Relaxed surfaces of Ge5Te6 (C2/m)

Miller indices refer to the conventional cell with roughly a = 7.2 Å, b = 12.5 Å, c = 7.2 Å, beta = 109.5°. A slab's termination, or an adsorbate's site, needn't be the most stable one. Unless it was free, the lattice is the bulk crystal's, which may come from another functional.

A (010) slab (10 Ge and 12 Te atoms), relaxed in r2SCAN+D4 with the first 7 atoms held:
22
Lattice="7.1061 0 0 -2.4158 6.6947 0 0 0 24.782" pbc="T T F"
Ge -1.208 3.347 11.079
Te 1.15 1.644 11.312
Te 3.541 5.05 11.312
Ge 3.553 0 11.408
Te 4.729 1.688 13.374
Ge 2.345 3.347 13.374
Te -0.039 5.007 13.374
Te 0.54 1.903 6.364
Te 4.15 4.792 6.364
Ge -1.208 3.347 7.534
Ge 0 0 8.218
Te 4.659 1.561 9.056
Te 0.031 5.133 9.056
Ge 2.345 3.347 9.498
Te 1.153 1.651 15.514
Te 3.538 5.044 15.514
Ge 3.553 0 15.698
Ge -1.208 3.347 15.836
Ge 2.345 3.347 17.331
Ge 0 0 17.381
Te 4.721 1.66 17.712
Te -0.031 5.035 17.712

A (10-1) slab (20 Ge and 24 Te atoms), relaxed in r2SCAN+D4 with the first 22 atoms held:
44
Lattice="8.1742 0 0 0 12.488 0 0 0 22.9999" pbc="T T F"
Ge 6.126 0 10.045
Te 0.032 2.062 10.047
Te 4.045 2.062 10.043
Ge 6.126 3.949 10.045
Ge 2.039 4.278 10.045
Te 4.096 6.244 10.04
Ge 2.039 8.21 10.045
Ge 6.126 8.539 10.045
Te 0.032 10.426 10.047
Te 4.045 10.426 10.043
Te 8.156 6.244 10.05
Te 6.134 0 12.95
Te 2.02 0 12.96
Ge 4.077 1.966 12.955
Ge 8.165 2.295 12.955
Te 2.071 4.182 12.957
Te 6.084 4.182 12.953
Ge 8.165 6.244 12.955
Te 2.071 8.306 12.957
Te 6.084 8.306 12.953
Ge 8.165 10.193 12.955
Ge 4.077 10.522 12.955
Te 1.991 0 6.745
Te 6.084 0 6.971
Te 1.968 4.064 7.127
Te 6.105 4.114 7.125
Te 1.968 8.424 7.127
Te 6.105 8.374 7.125
Ge 0.13 1.946 7.347
Ge 4.081 2.187 7.325
Ge 4.081 10.301 7.325
Ge 0.13 10.542 7.347
Ge 4.249 6.244 7.367
Ge 1.867 0 15.633
Ge 2.035 4.057 15.675
Ge 5.986 4.298 15.652
Ge 5.986 8.19 15.652
Ge 2.035 8.431 15.675
Te 0.011 2.13 15.875
Te 4.148 2.18 15.873
Te 4.148 10.308 15.873
Te 0.011 10.358 15.875
Te 0.032 6.244 16.029
Te 4.125 6.244 16.255

A (20-1) slab (15 Ge and 18 Te atoms), relaxed in r2SCAN+D4 with the first 11 atoms held:
33
Lattice="9.225 0 0 -0.7723 9.1926 0 0 0 23.9106" pbc="T T F"
Ge 3.334 2.746 10.633
Ge 5.995 5.641 10.633
Te 6.034 2.934 11.51
Te -0.395 6.044 11.491
Te 2.397 9.08 11.491
Ge 5.83 0.005 12.384
Ge 8.936 3.383 12.384
Ge 2.384 6.29 12.384
Te 8.731 0.454 13.259
Te 2.372 3.5 13.278
Te 5.163 6.536 13.278
Ge 1.328 1.492 7.244
Ge 7.077 7.744 7.244
Te 0.501 8.022 7.605
Te 3.935 1.859 7.958
Te 6.929 5.116 7.958
Ge 0.319 5.149 9.002
Ge 3.348 8.443 9.002
Ge 6.94 2.101 9.093
Te 0.416 2.388 9.706
Te 3.362 5.391 9.717
Te 6.108 8.579 9.706
Ge 2.352 0.777 14.328
Ge 7.875 6.784 14.328
Te 1.368 7.225 14.924
Te 5.085 1.047 14.981
Te 7.835 4.038 14.981
Ge 1.196 3.877 15.742
Ge 4.689 7.676 15.742
Ge 8.084 1.049 15.839
Te 2.981 5.741 16.727
Te 1.474 1.491 16.851
Te 7.091 7.599 16.851

A (131) slab (20 Ge and 24 Te atoms), relaxed in r2SCAN+D4 with the first 11 atoms held:
44
Lattice="9.225 0 0 3.6846 11.0413 0 0 0 26.0055" pbc="T T F"
Ge 3.395 5.002 12.853
Ge 7.018 6.865 12.922
Te 7.855 0.448 12.993
Te 2.293 2.305 12.99
Te 6.056 4.116 13.016
Te 9.719 5.972 13.012
Te 4.183 7.805 13.043
Ge 10.629 8.731 13.003
Te 7.85 9.657 12.963
Ge 5.015 10.597 13.084
Ge 4.953 1.418 13.152
Te 8.164 0.405 7.061
Te 2.509 2.11 7.101
Te 6.017 3.948 7.209
Ge 8.64 3.107 7.299
Ge 5.249 10.628 7.258
Ge 5.142 1.432 7.369
Ge 7.977 0.372 9.833
Ge 2.338 2.296 9.932
Te 8.897 3.124 10.049
Te 3.33 4.99 9.961
Te 6.995 6.795 10.01
Te 10.645 8.703 10.026
Te 5.324 10.437 10.013
Te 5.27 1.26 10.089
Ge 5.984 4.153 10.096
Ge 9.604 6.035 10.327
Ge 4.02 7.882 10.334
Ge 7.874 0.516 15.682
Ge 7.989 9.747 15.654
Ge 2.193 2.117 15.916
Te 3.234 5.105 15.881
Te 5.044 10.499 15.907
Te 5.082 1.356 15.991
Te 8.734 3.17 15.95
Te 6.958 6.951 16.014
Te 10.558 8.716 16.011
Ge 9.546 6.165 16.176
Ge 5.834 4.528 16.625
Ge 2.896 4.54 18.44
Ge 8.804 3.109 18.709
Te 2.158 2.078 18.815
Te 9.808 5.708 18.989
Te 5.262 4.992 19.277

A (021) slab (30 Ge and 36 Te atoms), relaxed in r2SCAN+D4 with the first 28 atoms held:
66
Lattice="9.225 0 0 -1.7521 14.1038 0 0 0 27.9586" pbc="T T F"
Te 5.059 0.641 11.35
Te 4.183 7.693 11.35
Ge 2.28 1.5 11.696
Ge 1.404 8.552 11.696
Te 8.726 2.36 12.043
Te 7.85 9.412 12.043
Ge 5.891 3.166 12.542
Ge 5.015 10.218 12.542
Te 3.191 4.016 12.828
Te 2.315 11.068 12.828
Ge 0.289 4.833 13.374
Ge -0.587 11.885 13.374
Te 6.853 5.708 13.593
Te 5.977 12.76 13.593
Te 2.268 0.294 14.366
Te 1.392 7.346 14.366
Ge 8.832 1.168 14.584
Ge 7.956 8.22 14.584
Te 5.93 1.986 15.13
Te 5.054 9.038 15.13
Ge 3.23 2.836 15.417
Ge 2.354 9.888 15.417
Te 0.395 3.642 15.916
Te -0.481 10.694 15.916
Ge 6.841 4.501 16.262
Ge 5.965 11.553 16.262
Te 4.062 5.361 16.609
Te 3.186 12.413 16.609
Ge 5.231 12.752 7.301
Te 3.18 6.202 7.44
Te 2.635 13.566 7.438
Ge 0.709 7.33 7.934
Te 6.696 8.318 8.04
Ge 1.326 0.22 8.136
Te 7.919 1.037 8.181
Te 2.019 9.733 8.478
Ge 4.172 8.257 8.744
Ge 4.892 1.766 8.88
Te 2.265 2.628 9.007
Te 6.023 4.448 9.799
Te 5.22 11.504 9.781
Ge 2.526 12.287 10.043
Ge 3.426 5.15 10.105
Te 0.366 6.134 10.333
Ge 7.002 7.042 10.428
Te -0.383 13.01 10.485
Ge 6.102 13.941 10.806
Ge 0.391 13.217 17.153
Te 8.628 0.044 17.474
Ge 1.243 6.012 17.531
Te 7.879 6.92 17.625
Ge 5.719 0.767 17.915
Ge 4.819 7.903 17.853
Te 3.025 1.55 18.178
Te 2.222 8.606 18.159
Te 5.98 10.426 18.951
Ge 3.353 11.288 19.079
Ge 4.073 4.796 19.215
Te 6.226 3.321 19.481
Te 0.326 12.017 19.777
Ge 6.919 12.833 19.822
Te 1.549 4.736 19.918
Ge 7.537 5.724 20.024
Te 5.065 6.852 20.519
Te 3.858 13.592 20.521
Ge 3.014 0.302 20.658

A (22-1) slab (20 Ge and 24 Te atoms), relaxed in r2SCAN+D4 with the first 16 atoms held:
44
Lattice="7.1841 0 0 1.1249 13.5345 0 0 0 26.2502" pbc="T T F"
Te 4.058 12.618 10.948
Ge 1.485 10.993 11.308
Te 6.438 9.293 11.452
Te 1.716 6.046 11.973
Ge 6.669 4.345 12.117
Te 4.096 2.721 12.477
Ge 1.806 1.044 12.674
Te 7.62 12.966 13.01
Ge 5.237 11.279 13.24
Te 2.853 9.591 13.47
Ge 7.543 7.978 13.806
Te 5.252 6.302 14.003
Ge 2.68 4.677 14.363
Te 0.448 2.977 14.507
Te 4.036 13.264 15.028
Ge 1.804 11.564 15.172
Te 6.754 8.747 7.205
Ge 1.794 10.342 7.317
Te 1.854 5.367 7.73
Ge 4.013 7.031 7.784
Ge 6.304 3.689 8.3
Te 4.094 2.066 8.372
Te 7.814 12.287 8.862
Ge 5.678 10.523 9.085
Ge 0.605 7.223 9.346
Te 2.977 8.982 9.387
Te 5.311 5.742 9.837
Ge 2.863 3.905 10.06
Te 0.511 2.357 10.298
Ge 5.058 0.836 10.677
Te 6.458 9.95 15.643
Ge 4.083 8.388 15.989
Te 1.7 6.634 16.196
Ge 6.359 5.112 16.258
Te 4.143 3.318 16.398
Ge 5.072 11.939 17.212
Ge 1.584 1.699 17.418
Te 2.929 10.314 17.611
Te 7.941 13.252 17.552
Te 5.165 6.895 18.09
Ge 5.341 1.747 18.232
Ge 3.064 5.201 18.164
Te 7.203 3.377 19.019
Te 3.256 0.669 19.357

A (11-1) slab (10 Ge and 12 Te atoms), relaxed in r2SCAN+D4 with the first 8 atoms held:
22
Lattice="7.1841 0 0 2.3197 7.8382 0 0 0 23.941" pbc="T T F"
Ge 1.806 3.718 10.598
Ge 2.68 7.721 10.737
Te 6.495 2.364 11.536
Te 7.633 6.212 11.532
Ge 4.112 0.899 12.405
Te 2.911 3.424 13.278
Te 4.048 7.273 13.274
Ge 0.679 1.915 14.073
Ge 2.995 5.53 7.388
Te 6.792 0.126 8.018
Te 7.933 4.075 7.981
Ge 6.856 6.497 8.923
Ge 5.234 2.71 9.133
Te 2.984 1.262 9.779
Te 4.165 5.195 9.831
Ge 8.793 5.795 14.58
Te 5.429 0.498 15.074
Te 6.639 4.374 15.397
Ge 5.161 6.89 15.713
Ge 3.922 3.007 15.788
Te 1.814 1.469 16.684
Te 3.072 5.463 16.847
